Relaxed surfaces of AlSi2TaTi2Fe6 (Immm)

Miller indices refer to the conventional cell with roughly a = 4.0 Å, b = 12.1 Å, c = 5.7 Å. A slab's termination, or an adsorbate's site, needn't be the most stable one. Unless it was free, the lattice is the bulk crystal's, which may come from another functional.

A (010) slab (2 Al, 12 Fe, 4 Si, 2 Ta and 4 Ti atoms), relaxed in r2SCAN+rVV10 with the first 8 atoms held:
24
Lattice="4.0422 0 0 0 5.7143 0 0 0 24.9862" pbc="T T F"
Al 0 0 11.482
Fe 2.021 1.442 11.482
Ta 0 2.857 11.482
Fe 2.021 4.272 11.482
Ti 2.021 0 13.504
Fe 0 1.436 13.533
Si 2.021 2.857 13.522
Fe 0 4.278 13.533
Ti 0 2.857 7.39
Si 0 0 7.488
Fe 2.021 1.341 7.557
Fe 2.021 4.374 7.557
Fe 0 1.467 9.419
Si 2.021 2.857 9.404
Fe 0 4.247 9.419
Ti 2.021 0 9.472
Si 0 0 15.507
Fe 2.021 1.399 15.505
Ti 0 2.857 15.507
Fe 2.021 4.315 15.505
Fe 0 1.465 17.403
Fe 0 4.25 17.403
Ta 2.021 0 17.567
Al 2.021 2.857 17.65

A (100) slab (6 Al, 36 Fe, 12 Si, 6 Ta and 12 Ti atoms), relaxed in r2SCAN+rVV10:
72
Lattice="5.7143 0 0 0 12.1082 0 0 0 25.0056" pbc="T T F"
Al 0 0 7.295
Ta 2.857 0 7.377
Ti 2.857 4.034 7.409
Ti 2.857 8.074 7.409
Si 0 4.034 7.495
Fe 1.325 6.054 7.505
Fe 4.389 6.054 7.505
Si 0 8.074 7.495
Fe 1.369 2.068 7.563
Fe 4.345 2.068 7.563
Fe 1.369 10.04 7.563
Fe 4.345 10.04 7.563
Fe 1.467 0 9.411
Fe 4.247 0 9.411
Si 2.857 2.043 9.441
Al 2.857 6.054 9.443
Si 2.857 10.065 9.441
Ti 0 2.018 9.479
Fe 1.446 4.013 9.48
Fe 4.269 4.013 9.48
Ta 0 6.054 9.501
Fe 1.446 8.095 9.48
Fe 4.269 8.095 9.48
Ti 0 10.091 9.479
Al 0 0 11.473
Ta 2.857 0 11.461
Fe 1.441 2.052 11.491
Fe 4.273 2.052 11.491
Si 0 4.017 11.507
Ti 2.857 4.037 11.497
Fe 1.418 6.054 11.516
Fe 4.296 6.054 11.516
Si 0 8.091 11.507
Ti 2.857 8.071 11.497
Fe 1.441 10.056 11.491
Fe 4.273 10.056 11.491
Fe 1.439 0 13.489
Fe 4.275 0 13.489
Ti 0 2.017 13.508
Si 2.857 2.037 13.498
Fe 1.416 4.002 13.515
Fe 4.298 4.002 13.515
Ta 0 6.054 13.545
Al 2.857 6.054 13.532
Fe 1.416 8.106 13.515
Fe 4.298 8.106 13.515
Ti 0 10.092 13.508
Si 2.857 10.071 13.498
Ta 2.857 0 15.505
Fe 1.412 2.041 15.525
Fe 4.303 2.041 15.525
Ti 2.857 4.037 15.527
Ti 2.857 8.072 15.527
Fe 1.412 10.067 15.525
Fe 4.303 10.067 15.525
Al 0 0 15.563
Si 0 4.011 15.564
Fe 1.39 6.054 15.594
Fe 4.324 6.054 15.594
Si 0 8.097 15.564
Fe 1.488 3.986 17.443
Fe 4.226 3.986 17.443
Fe 1.488 8.122 17.443
Fe 4.226 8.122 17.443
Fe 1.532 0 17.501
Fe 4.182 0 17.501
Si 2.857 2.02 17.51
Si 2.857 10.088 17.51
Ti 0 2.02 17.596
Ta 0 6.054 17.628
Ti 0 10.088 17.596
Al 2.857 6.054 17.71

A (010) slab (2 Al, 12 Fe, 4 Si, 2 Ta and 4 Ti atoms), relaxed in r2SCAN+rVV10:
24
Lattice="4.0422 0 0 0 5.7143 0 0 0 25.0563" pbc="T T F"
Ti 2.021 0 7.406
Fe 0 1.532 7.514
Si 2.021 2.857 7.472
Fe 0 4.182 7.514
Al 0 0 9.457
Fe 2.021 1.417 9.487
Ta 0 2.857 9.516
Fe 2.021 4.298 9.487
Ti 2.021 0 11.516
Si 2.021 2.857 11.546
Fe 0 1.431 11.557
Fe 0 4.284 11.557
Si 0 0 13.51
Fe 2.021 1.427 13.499
Ti 0 2.857 13.541
Fe 2.021 4.288 13.499
Ta 2.021 0 15.54
Fe 0 1.44 15.57
Al 2.021 2.857 15.599
Fe 0 4.274 15.57
Fe 2.021 1.325 17.542
Fe 2.021 4.389 17.542
Si 0 0 17.584
Ti 0 2.857 17.651

A (132) slab (6 Al, 36 Fe, 12 Si, 6 Ta and 12 Ti atoms), relaxed in r2SCAN+rVV10:
72
Lattice="6.9929 0 0 -0.0019 9.9001 0 0 0 25.0439" pbc="T T F"
Ti 1.176 1.636 7.438
Al 5.824 3.291 7.354
Ti 3.459 4.974 7.436
Ta 5.819 8.228 7.389
Si 3.48 0.001 7.493
Fe 5.947 5.766 7.536
Si 1.162 6.61 7.512
Fe 5.768 0.79 7.553
Fe 3.482 2.413 7.557
Fe 1.139 4.204 7.586
Fe 3.376 7.525 7.558
Fe 1.223 9.013 7.602
Fe 2.279 0.844 9.472
Ta 4.665 1.655 9.493
Fe 0.03 2.461 9.483
Si 2.304 3.304 9.452
Fe 4.633 4.131 9.463
Ti 6.982 4.946 9.499
Fe 2.311 5.768 9.487
Al 4.659 6.604 9.458
Fe 6.987 7.452 9.492
Ti 2.318 8.252 9.532
Fe 4.694 9.061 9.463
Si 0.006 9.896 9.478
Al 3.494 0.004 11.515
Fe 5.856 0.831 11.527
Ti 1.152 1.655 11.501
Fe 3.495 2.485 11.503
Si 5.839 3.3 11.522
Fe 1.133 4.129 11.492
Ta 3.492 4.948 11.501
Fe 5.841 5.774 11.536
Si 1.134 6.602 11.509
Fe 3.488 7.415 11.534
Ti 5.822 8.253 11.511
Fe 1.118 9.078 11.516
Si 6.965 0.004 13.522
Fe 2.316 0.819 13.541
Ti 4.659 1.65 13.543
Fe 6.949 2.473 13.517
Al 2.317 3.301 13.528
Fe 4.691 4.126 13.528
Ti 6.981 4.952 13.533
Fe 2.322 5.789 13.51
Si 4.676 6.603 13.535
Fe 6.961 7.43 13.508
Ta 2.318 8.257 13.543
Fe 4.676 9.076 13.552
Ti 3.492 4.953 15.512
Ti 5.821 8.259 15.545
Si 3.507 0 15.592
Fe 5.782 0.843 15.561
Ta 1.147 1.649 15.551
Fe 3.532 2.461 15.571
Si 5.804 3.309 15.566
Fe 1.115 4.144 15.581
Fe 5.815 5.753 15.551
Al 1.151 6.6 15.586
Fe 3.499 7.437 15.557
Fe 1.176 9.074 15.581
Fe 4.586 4.192 17.442
Fe 2.329 0.891 17.487
Fe 0.043 2.514 17.491
Fe 2.433 5.68 17.485
Si 4.648 6.595 17.532
Fe 6.856 7.439 17.507
Fe 4.671 9.001 17.457
Ti 4.636 1.669 17.605
Si 2.332 3.303 17.551
Ti 2.35 8.23 17.608
Al 6.981 0.013 17.69
Ta 6.983 4.977 17.655

A (101) slab (4 Al, 24 Fe, 8 Si, 4 Ta and 8 Ti atoms), relaxed in r2SCAN+rVV10 with the first 18 atoms held:
48
Lattice="6.9929 0 0 -3.4898 6.0598 0 0 0 27.2796" pbc="T T F"
Fe 4.638 0.024 11.571
Fe 1.163 2.012 11.583
Fe -2.294 4.031 11.571
Si 5.812 2.033 12.4
Al 2.337 4.042 12.4
Si -1.139 6.051 12.4
Fe 0.007 0.012 13.217
Fe 3.525 2 13.23
Fe -0.026 4.053 13.23
Ti 4.66 0.005 14.05
Ta 1.169 2.023 14.05
Ti -2.322 4.041 14.05
Fe 5.806 2.045 14.871
Fe 2.331 4.033 14.883
Fe -1.125 6.052 14.871
Al 0.002 0.003 15.7
Si 3.519 2.012 15.7
Si -0.013 4.054 15.7
Ti 5.73 2.035 7.533
Ta 2.348 4.061 7.503
Ti -1.096 5.981 7.533
Fe 3.478 6.016 8.33
Fe 3.535 2.03 8.367
Fe -0.004 4.076 8.367
Al 1.161 2.009 9.01
Si 4.65 0.011 9.057
Si -2.311 4.035 9.057
Fe 5.802 2.031 9.902
Fe 2.34 4.047 9.863
Fe -1.136 6.042 9.902
Ta 0.003 0.006 10.754
Ti 3.498 2.018 10.764
Ti 0.003 4.038 10.764
Fe 4.628 0.012 16.503
Fe 1.179 2.04 16.514
Fe -2.299 4.017 16.503
Ti 2.323 0.016 17.367
Ti -1.146 2.021 17.367
Ta 2.336 4.041 17.376
Fe 0.008 0.014 18.245
Fe 3.528 2.007 18.184
Fe -0.022 4.058 18.184
Si 4.66 0.007 18.9
Si -2.32 4.042 18.9
Al 1.176 2.034 19.055
Fe 5.674 2.023 19.616
Fe -1.079 5.926 19.616
Fe 2.43 4.203 19.689

A (031) slab (4 Al, 24 Fe, 8 Si, 4 Ta and 8 Ti atoms), relaxed in r2SCAN+rVV10 with the first 18 atoms held:
48
Lattice="4.0422 0 0 2.0211 10.4939 0 0 0 27.2882" pbc="T T F"
Fe 4.042 2.357 11.552
Fe 2.021 5.816 11.606
Fe 4.042 9.316 11.566
Al 0 0 12.398
Si 2.021 3.511 12.38
Si 4.042 6.983 12.416
Fe 2.021 1.178 13.23
Fe 4.042 4.678 13.191
Fe 2.021 8.137 13.245
Ta 4.042 2.334 14.047
Ti 2.021 5.834 14.043
Ti 4.042 9.327 14.05
Fe 4.042 7.024 14.848
Fe 2.021 3.489 14.863
Fe 2.021 10.484 14.902
Si 2.021 1.157 15.713
Al 4.042 4.667 15.695
Si 2.021 8.178 15.677
Ti 4.042 0.018 7.542
Ta 2.021 3.408 7.519
Ti 4.042 7.091 7.512
Fe 4.042 4.581 8.321
Fe 2.021 8.214 8.347
Fe 2.021 1.172 8.406
Al 2.021 5.818 9.009
Si 4.042 9.356 9.021
Si 4.042 2.314 9.079
Fe 4.042 0.012 9.879
Fe 2.021 3.475 9.904
Fe 4.042 7.003 9.875
Ti 4.042 4.665 10.75
Ti 2.021 1.168 10.77
Ta 2.021 8.155 10.758
Fe 4.042 2.305 16.507
Fe 2.021 5.853 16.507
Fe 4.042 9.342 16.491
Ti 2.021 3.487 17.345
Ti 4.042 0.003 17.384
Ta 4.042 7.016 17.366
Fe 2.021 1.197 18.175
Fe 4.042 4.646 18.223
Fe 2.021 8.155 18.214
Si 4.042 2.381 18.865
Si 2.021 5.785 18.92
Al 4.042 9.343 19.052
Fe 4.042 0.217 19.632
Fe 2.021 3.488 19.587
Fe 4.042 6.798 19.68

A (110) slab (3 Al, 18 Fe, 6 Si, 3 Ta and 6 Ti atoms), relaxed in r2SCAN+rVV10 with the first 16 atoms held:
36
Lattice="5.7143 0 0 -2.8572 6.3826 0 0 0 25.781" pbc="T T F"
Fe 1.436 1.946 10.663
Fe 4.278 1.946 10.663
Si 0 3.808 11.284
Ti 2.857 3.825 11.29
Fe -1.415 5.743 11.93
Fe 1.415 5.743 11.93
Ti 0 1.278 12.57
Si 2.857 1.295 12.576
Fe 1.421 3.157 13.198
Fe 4.294 3.157 13.198
Ta 0 5.103 13.847
Al 2.857 5.103 13.847
Fe 1.436 0.666 14.497
Fe 4.278 0.666 14.497
Si 0 2.528 15.118
Ti 2.857 2.545 15.124
Ti 2.857 5.123 7.514
Si 0 5.204 7.586
Fe 1.477 0.574 8.148
Fe 4.237 0.574 8.148
Ti 0 2.534 8.598
Si 2.857 2.484 8.756
Fe -1.444 4.403 9.345
Fe 1.444 4.403 9.345
Al 0 0.011 10.008
Ta 0 6.369 10.043
Fe -1.397 4.448 15.791
Fe 1.397 4.448 15.791
Si 2.857 0.01 16.29
Ti 0 0.016 16.458
Fe 1.508 1.894 16.987
Fe 4.206 1.894 16.987
Ta 0 3.741 17.705
Al 2.857 3.881 17.815
Fe -1.226 5.849 18.105
Fe 1.226 5.849 18.105

A (112) slab (5 Al, 30 Fe, 10 Si, 5 Ta and 10 Ti atoms), relaxed in r2SCAN+rVV10:
60
Lattice="6.9929 0 0 -2.3215 8.7287 0 0 0 25.5914" pbc="T T F"
Ti 2.426 0.688 7.548
Si 4.701 5.078 7.569
Fe 3.651 2.952 7.696
Fe -1.23 7.144 7.669
Al 1.165 3.125 8.101
Ta 3.439 7.493 8.129
Fe 0.025 0.931 8.297
Fe 2.456 5.196 8.258
Fe 5.773 3.399 8.946
Ti 0.036 5.592 8.887
Si 4.674 1.243 8.992
Fe 1.128 7.845 8.978
Fe 2.36 1.533 9.74
Ti 3.494 3.749 9.792
Fe 4.693 5.964 9.769
Si -1.162 8.099 9.759
Ta 0.007 1.882 10.488
Fe 1.154 4.052 10.51
Al 2.329 6.238 10.478
Fe 3.498 8.404 10.452
Si 5.819 4.384 11.244
Ti 3.489 0.001 11.27
Fe 4.642 2.187 11.276
Fe -0.027 6.552 11.252
Fe 1.197 0.308 12.029
Ti 4.666 6.858 12.032
Si 2.347 2.494 12.06
Fe 3.526 4.668 12.067
Al 5.826 0.627 12.796
Fe 0.007 2.816 12.785
Ta 1.169 4.992 12.796
Fe 2.331 7.167 12.807
Fe -1.188 5.315 13.525
Si -0.009 7.489 13.531
Fe 3.463 0.947 13.562
Ti 4.665 3.125 13.559
Ti 1.171 1.253 14.321
Fe 2.366 3.431 14.339
Si 3.512 5.599 14.348
Fe 4.69 7.796 14.316
Fe 5.833 1.579 15.14
Al 0.009 3.745 15.114
Fe 1.185 5.932 15.082
Ta 2.331 8.101 15.103
Si 3.501 1.884 15.832
Fe 4.639 4.019 15.822
Ti -1.156 6.234 15.8
Fe -0.021 8.45 15.852
Si 6.978 0.012 16.599
Fe 1.211 2.138 16.613
Fe 3.558 6.584 16.645
Ti 2.302 4.391 16.704
Fe 4.635 0.323 17.294
Fe -0.118 4.787 17.333
Ta 5.892 2.49 17.462
Al 1.174 6.858 17.491
Fe 3.568 2.839 17.922
Fe -1.313 7.031 17.896
Ti 2.234 0.567 18.043
Si 4.63 4.905 18.023

A (121) slab (4 Al, 24 Fe, 8 Si, 4 Ta and 8 Ti atoms), relaxed in r2SCAN+rVV10 with the first 18 atoms held:
48
Lattice="6.9929 0 0 1.1664 6.9016 0 0 0 26.2624" pbc="T T F"
Ti 3.49 4.143 11.082
Fe 5.83 4.942 11.318
Si 1.181 5.717 11.577
Fe 3.467 6.52 11.788
Ta 4.657 0.397 12.05
Fe 7.013 1.175 12.311
Si 2.307 1.978 12.522
Fe 4.651 2.753 12.781
Ti 6.991 3.552 13.017
Fe 2.294 4.34 13.245
Al 4.656 5.13 13.498
Fe 7.019 5.92 13.752
Ti 2.322 6.708 13.979
Fe 3.495 0.606 14.216
Si 5.839 1.381 14.475
Fe 1.133 2.184 14.686
Ta 3.489 2.962 14.947
Fe 5.845 3.74 15.208
Al 6.91 0.001 7.672
Fe 5.38 6.076 7.747
Fe 2.388 0.789 8.124
Ti 4.636 1.681 8.194
Fe 7.095 2.282 8.463
Si 2.326 3.131 8.708
Fe 4.57 4.061 8.937
Ta 7.005 4.696 9.054
Fe 2.355 5.497 9.364
Si 4.598 6.349 9.764
Fe 5.763 0.186 9.852
Ti 1.136 0.979 10.106
Fe 3.469 1.793 10.366
Al 5.829 2.583 10.572
Fe 1.182 3.376 10.858
Si 1.141 4.529 15.454
Fe 3.452 5.313 15.721
Ti 5.848 6.131 15.879
Fe 0.011 -0.001 16.142
Al 2.314 0.784 16.401
Fe 4.673 1.61 16.643
Ti 6.969 2.401 17.018
Fe 2.381 3.159 17.154
Si 4.701 4.001 17.33
Fe 6.949 4.84 17.501
Ta 2.372 5.498 17.945
Fe 4.826 6.346 17.988
Si 5.887 0.17 18.272
Fe 1.115 0.919 18.465
Ti 3.645 1.747 18.672

A (110) slab (6 Al, 36 Fe, 12 Si, 6 Ta and 12 Ti atoms), relaxed in r2SCAN+rVV10:
72
Lattice="5.7143 0 0 0 12.7651 0 0 0 26.4026" pbc="T T F"
Fe 1.431 12.281 7.596
Fe 4.283 12.281 7.596
Ti 0 1.291 8.079
Si 2.857 1.266 8.153
Ti 2.857 7.752 8.157
Si 0 7.755 8.286
Fe 1.513 3.083 8.823
Fe 4.201 3.083 8.823
Fe 1.408 9.481 8.786
Fe 4.306 9.481 8.786
Ta 0 5.042 9.213
Al 2.857 5.075 9.284
Ta 2.857 11.468 9.325
Al 0 11.475 9.362
Fe 1.418 0.645 10.049
Fe 4.297 0.645 10.049
Fe 1.438 7.023 10
Fe 4.276 7.023 10
Si 0 2.529 10.614
Ti 2.857 2.524 10.672
Ti 0 8.937 10.696
Si 2.857 8.923 10.659
Fe 1.382 4.494 11.216
Fe 4.333 4.494 11.216
Fe 1.449 10.839 11.306
Fe 4.266 10.839 11.306
Si 2.857 0.002 11.932
Si 0 6.395 11.917
Ti 2.857 6.37 11.91
Ti 0 12.755 11.93
Fe 1.413 1.878 12.556
Fe 4.301 1.878 12.556
Fe 1.442 8.252 12.57
Fe 4.272 8.252 12.57
Ta 0 3.824 13.172
Al 2.857 3.827 13.173
Al 0 10.201 13.23
Ta 2.857 10.203 13.23
Fe 1.415 5.776 13.833
Fe 4.299 5.776 13.833
Fe 1.444 12.15 13.847
Fe 4.27 12.15 13.847
Si 0 1.261 14.47
Ti 2.857 1.273 14.473
Si 2.857 7.633 14.486
Ti 0 7.658 14.493
Fe 1.408 3.189 15.097
Fe 4.306 3.189 15.097
Fe 1.475 9.534 15.186
Fe 4.239 9.534 15.186
Si 0 5.104 15.743
Ti 2.857 5.09 15.706
Ti 0 11.504 15.73
Si 2.857 11.499 15.789
Fe 1.439 0.618 16.354
Fe 4.275 0.618 16.354
Fe 1.419 7.004 16.403
Fe 4.295 7.004 16.403
Al 2.857 2.552 17.04
Ta 0 2.56 17.078
Al 0 8.953 17.118
Ta 2.857 8.986 17.189
Fe 1.449 4.546 17.617
Fe 4.265 4.546 17.617
Fe 1.344 10.944 17.58
Fe 4.37 10.944 17.58
Si 2.857 6.273 18.116
Ti 0 6.276 18.246
Si 0 12.762 18.25
Ti 2.857 12.736 18.324
Fe 1.426 1.747 18.807
Fe 4.289 1.747 18.807

A (121) slab (8 Al, 48 Fe, 16 Si, 8 Ta and 16 Ti atoms), relaxed in r2SCAN+rVV10:
96
Lattice="6.9995 0 0 -2.3307 13.7902 0 0 0 26.4901" pbc="T T F"
Al -2.293 13.767 7.483
Fe -1.083 11.724 7.902
Ti 1.163 2.707 7.981
Fe -0.051 4.988 7.99
Ti 0.028 9.576 7.986
Fe 2.3 0.293 8.246
Fe 1.132 7.128 8.285
Si 2.351 5.137 8.443
Si 1.188 12.065 8.439
Fe 3.476 3.106 8.747
Fe 2.348 9.992 8.732
Ta 4.615 0.833 8.792
Ta 3.506 7.671 8.781
Fe 3.487 12.392 9.107
Fe 4.638 5.441 9.161
Si 4.681 10.281 9.349
Si 5.793 3.382 9.398
Fe -0.036 1.242 9.575
Fe -1.163 8.118 9.565
Ti -1.168 12.817 9.893
Ti -0.026 5.938 9.955
Fe 1.139 3.774 10.105
Fe 0.017 10.658 10.104
Al 2.329 1.585 10.327
Al 1.192 8.478 10.313
Fe 2.37 6.317 10.587
Fe 1.209 13.215 10.589
Ti 2.344 11.05 10.828
Ti 3.489 4.155 10.853
Fe 4.677 1.947 11.031
Fe 3.527 8.83 10.992
Si 4.663 6.685 11.288
Si 3.503 13.583 11.287
Fe 4.685 11.449 11.543
Fe 5.831 4.55 11.58
Ta -0.01 2.362 11.798
Ta -1.163 9.252 11.771
Fe 1.16 0.182 12.069
Fe 0 7.082 12.086
Si 1.171 4.95 12.294
Si 0.014 11.852 12.28
Fe 2.313 2.768 12.537
Fe 1.161 9.666 12.518
Ti 2.347 7.491 12.75
Ti 3.506 0.597 12.761
Fe 3.495 5.363 13.008
Fe 2.338 12.26 12.994
Al 3.512 10.055 13.229
Al 4.66 3.157 13.261
Fe 5.834 0.953 13.496
Fe 4.677 7.85 13.482
Ti 5.825 5.721 13.74
Ti 4.666 12.616 13.729
Fe 0.011 3.547 13.972
Fe -1.14 10.444 13.953
Si 1.159 1.361 14.21
Si 0.002 8.263 14.196
Fe 1.173 6.131 14.404
Fe 0.013 13.031 14.421
Ta 2.336 3.96 14.719
Ta 1.183 10.85 14.692
Fe 3.487 1.763 14.947
Fe 2.341 8.663 14.91
Si 3.509 6.528 15.202
Si 2.338 13.42 15.203
Fe 4.645 4.383 15.498
Fe 3.495 11.266 15.459
Ti 4.683 9.058 15.637
Ti 5.828 2.162 15.662
Fe 5.802 6.895 15.903
Fe 4.633 13.788 15.901
Al -0.019 4.735 16.177
Al -1.156 11.628 16.163
Fe 1.156 2.554 16.386
Fe 0.034 9.439 16.385
Ti 1.199 7.275 16.535
Ti 2.341 0.395 16.597
Fe 2.336 5.095 16.925
Fe 1.209 11.971 16.915
Si 3.491 2.932 17.141
Si 2.38 9.831 17.092
Fe 3.534 7.772 17.329
Fe 4.685 0.821 17.383
Ta 4.666 5.542 17.709
Fe 4.697 10.107 17.743
Ta 3.557 12.38 17.698
Fe 5.824 3.22 17.758
Si -1.178 8.076 18.047
Si -0.015 1.147 18.051
Fe 0.04 6.085 18.206
Fe -1.127 12.92 18.244
Ti 1.144 3.637 18.504
Fe 1.224 8.225 18.5
Ti 0.01 10.505 18.509
Fe 2.256 1.489 18.589
Al 1.135 13.236 19.007

A (010) slab (3 Al, 18 Fe, 6 Si, 3 Ta and 6 Ti atoms), relaxed in r2SCAN+rVV10 with the first 18 atoms held:
36
Lattice="4.0422 0 0 0 5.7143 0 0 0 31.1104" pbc="T T F"
Si 2.021 2.857 11.541
Fe 0 1.436 11.552
Fe 0 4.278 11.552
Si 0 0 13.515
Fe 2.021 1.421 13.504
Ti 0 2.857 13.533
Fe 2.021 4.294 13.504
Ta 2.021 0 15.555
Fe 0 1.415 15.555
Al 2.021 2.857 15.555
Fe 0 4.3 15.555
Si 0 0 17.595
Fe 2.021 1.421 17.606
Ti 0 2.857 17.577
Fe 2.021 4.294 17.606
Fe 0 1.436 19.558
Si 2.021 2.857 19.569
Fe 0 4.278 19.558
Ti 2.021 0 7.401
Fe 0 1.529 7.509
Si 2.021 2.857 7.466
Fe 0 4.185 7.509
Al 0 0 9.454
Fe 2.021 1.417 9.482
Ta 0 2.857 9.509
Fe 2.021 4.297 9.482
Ti 2.021 0 11.512
Ti 2.021 0 19.598
Fe 2.021 1.417 21.628
Ta 0 2.857 21.602
Fe 2.021 4.297 21.628
Al 0 0 21.657
Fe 0 1.529 23.601
Si 2.021 2.857 23.645
Fe 0 4.185 23.601
Ti 2.021 0 23.709

A (100) slab (9 Al, 54 Fe, 18 Si, 9 Ta and 18 Ti atoms), relaxed in r2SCAN+rVV10 with the first 36 atoms held:
108
Lattice="5.7143 0 0 0 12.1082 0 0 0 31.0689" pbc="T T F"
Fe 1.442 0 13.513
Fe 4.272 0 13.513
Ti 0 2.022 13.513
Si 2.857 2.04 13.513
Fe 1.421 4.003 13.513
Fe 4.294 4.003 13.513
Ta 0 6.054 13.513
Al 2.857 6.054 13.513
Fe 1.421 8.105 13.513
Fe 4.294 8.105 13.513
Ti 0 10.086 13.513
Si 2.857 10.068 13.513
Al 0 0 15.534
Ta 2.857 0 15.534
Fe 1.436 2.051 15.534
Fe 4.278 2.051 15.534
Si 0 4.014 15.534
Ti 2.857 4.032 15.534
Fe 1.415 6.054 15.534
Fe 4.3 6.054 15.534
Si 0 8.094 15.534
Ti 2.857 8.076 15.534
Fe 1.436 10.057 15.534
Fe 4.278 10.057 15.534
Fe 1.442 0 17.556
Fe 4.272 0 17.556
Ti 0 2.022 17.556
Si 2.857 2.04 17.556
Fe 1.421 4.003 17.556
Fe 4.294 4.003 17.556
Ta 0 6.054 17.556
Al 2.857 6.054 17.556
Fe 1.421 8.105 17.556
Fe 4.294 8.105 17.556
Ti 0 10.086 17.556
Si 2.857 10.068 17.556
Al 0 0 7.302
Ta 2.857 0 7.384
Ti 2.857 4.032 7.404
Ti 2.857 8.077 7.404
Si 0 4.031 7.493
Fe 1.326 6.054 7.498
Fe 4.388 6.054 7.498
Si 0 8.077 7.493
Fe 1.369 2.066 7.567
Fe 4.345 2.066 7.567
Fe 1.369 10.042 7.567
Fe 4.345 10.042 7.567
Fe 1.468 0 9.421
Fe 4.247 0 9.421
Si 2.857 2.041 9.446
Al 2.857 6.054 9.434
Si 2.857 10.067 9.446
Ti 0 2.015 9.483
Fe 1.446 4.011 9.478
Fe 4.269 4.011 9.478
Ta 0 6.054 9.492
Fe 1.446 8.097 9.478
Fe 4.269 8.097 9.478
Ti 0 10.093 9.483
Al 0 0 11.487
Ta 2.857 0 11.473
Fe 1.44 2.049 11.498
Fe 4.274 2.049 11.498
Si 0 4.014 11.501
Ti 2.857 4.034 11.492
Fe 1.421 6.054 11.501
Fe 4.293 6.054 11.501
Si 0 8.095 11.501
Ti 2.857 8.074 11.492
Fe 1.44 10.059 11.498
Fe 4.274 10.059 11.498
Al 0 0 19.582
Ta 2.857 0 19.596
Fe 1.44 2.049 19.571
Fe 4.274 2.049 19.571
Si 0 4.014 19.568
Ti 2.857 4.034 19.577
Fe 1.421 6.054 19.568
Fe 4.293 6.054 19.568
Si 0 8.095 19.568
Ti 2.857 8.074 19.577
Fe 1.44 10.059 19.571
Fe 4.274 10.059 19.571
Fe 1.468 0 21.648
Fe 4.247 0 21.648
Ti 0 2.015 21.586
Si 2.857 2.041 21.623
Fe 1.446 4.011 21.591
Fe 4.269 4.011 21.591
Ta 0 6.054 21.577
Al 2.857 6.054 21.635
Fe 1.446 8.097 21.591
Fe 4.269 8.097 21.591
Ti 0 10.093 21.586
Si 2.857 10.067 21.623
Fe 1.369 2.066 23.502
Fe 4.345 2.066 23.502
Fe 1.369 10.042 23.502
Fe 4.345 10.042 23.502
Si 0 4.031 23.576
Fe 1.326 6.054 23.571
Fe 4.388 6.054 23.571
Si 0 8.077 23.576
Ta 2.857 0 23.685
Ti 2.857 4.032 23.665
Ti 2.857 8.077 23.665
Al 0 0 23.767

A (132) slab (9 Al, 54 Fe, 18 Si, 9 Ta and 18 Ti atoms), relaxed in r2SCAN+rVV10 with the first 36 atoms held:
108
Lattice="6.9929 0 0 -0.0019 9.9001 0 0 0 31.1037" pbc="T T F"
Si 6.965 0.003 13.521
Fe 2.316 0.82 13.542
Ti 4.656 1.653 13.534
Fe 6.952 2.473 13.521
Al 2.322 3.303 13.532
Fe 4.684 4.132 13.543
Ti 6.98 4.953 13.53
Fe 2.327 5.786 13.522
Si 4.671 6.603 13.543
Fe 6.957 7.432 13.51
Ta 2.321 8.253 13.532
Fe 4.677 9.073 13.554
Fe 5.791 0.833 15.53
Si 5.797 3.303 15.541
Fe 5.783 5.774 15.541
Ti 5.811 8.253 15.55
Fe 1.158 9.086 15.542
Si 3.504 0.003 15.563
Ta 1.154 1.653 15.552
Fe 3.51 2.474 15.574
Fe 1.148 4.12 15.562
Ti 3.488 4.953 15.554
Al 1.153 6.603 15.552
Fe 3.516 7.433 15.563
Fe 4.622 4.133 17.55
Al 6.98 0.004 17.572
Fe 2.349 0.833 17.583
Ti 4.645 1.654 17.57
Fe 6.985 2.487 17.562
Si 2.336 3.304 17.583
Ta 6.979 4.954 17.572
Fe 2.342 5.774 17.594
Si 4.628 6.604 17.561
Fe 6.973 7.421 17.582
Ti 2.32 8.254 17.574
Fe 4.615 9.074 17.561
Ti 1.176 1.636 7.437
Al 5.824 3.292 7.353
Ti 3.459 4.975 7.435
Ta 5.819 8.228 7.389
Si 3.48 0.001 7.492
Fe 5.947 5.767 7.536
Si 1.162 6.61 7.511
Fe 5.768 0.79 7.553
Fe 3.482 2.414 7.557
Fe 1.139 4.204 7.587
Fe 3.377 7.525 7.558
Fe 1.223 9.013 7.601
Fe 2.279 0.844 9.472
Ta 4.665 1.656 9.492
Fe 0.03 2.461 9.483
Si 2.305 3.305 9.452
Fe 4.633 4.131 9.465
Ti 6.982 4.946 9.499
Fe 2.311 5.768 9.488
Al 4.659 6.604 9.458
Fe 6.987 7.452 9.493
Ti 2.318 8.252 9.531
Fe 4.694 9.061 9.463
Si 0.006 9.896 9.477
Al 3.494 0.004 11.514
Fe 5.855 0.832 11.526
Ti 1.152 1.655 11.5
Fe 3.495 2.486 11.502
Si 5.839 3.302 11.524
Fe 1.133 4.13 11.494
Ta 3.492 4.948 11.503
Fe 5.84 5.774 11.538
Si 1.134 6.6 11.51
Fe 3.489 7.414 11.531
Ti 5.821 8.252 11.51
Fe 1.119 9.078 11.513
Si 3.463 0.005 19.58
Fe 5.807 0.82 19.602
Ti 1.156 1.651 19.604
Fe 3.446 2.475 19.578
Al 5.807 3.302 19.59
Fe 1.188 4.129 19.59
Ti 3.478 4.954 19.593
Fe 5.81 5.793 19.572
Si 1.173 6.607 19.594
Fe 3.459 7.433 19.566
Ta 5.808 8.258 19.6
Fe 1.173 9.077 19.61
Fe 2.279 0.845 21.62
Ta 4.636 1.651 21.612
Fe 0.029 2.463 21.632
Si 2.3 3.311 21.626
Fe 4.605 4.146 21.641
Ti 6.981 4.955 21.573
Fe 2.312 5.755 21.611
Al 4.64 6.603 21.646
Fe 6.989 7.439 21.615
Ti 2.318 8.261 21.604
Fe 4.666 9.076 21.639
Si 0.004 0.002 21.652
Fe 5.819 0.893 23.547
Fe 1.083 4.194 23.503
Fe 5.922 5.682 23.546
Fe 1.168 9.003 23.517
Fe 3.533 2.517 23.551
Si 5.821 3.305 23.611
Si 1.145 6.597 23.592
Fe 3.353 7.44 23.567
Ti 1.132 1.671 23.667
Ta 3.48 4.979 23.715
Ti 5.84 8.232 23.669
Al 3.477 0.015 23.751
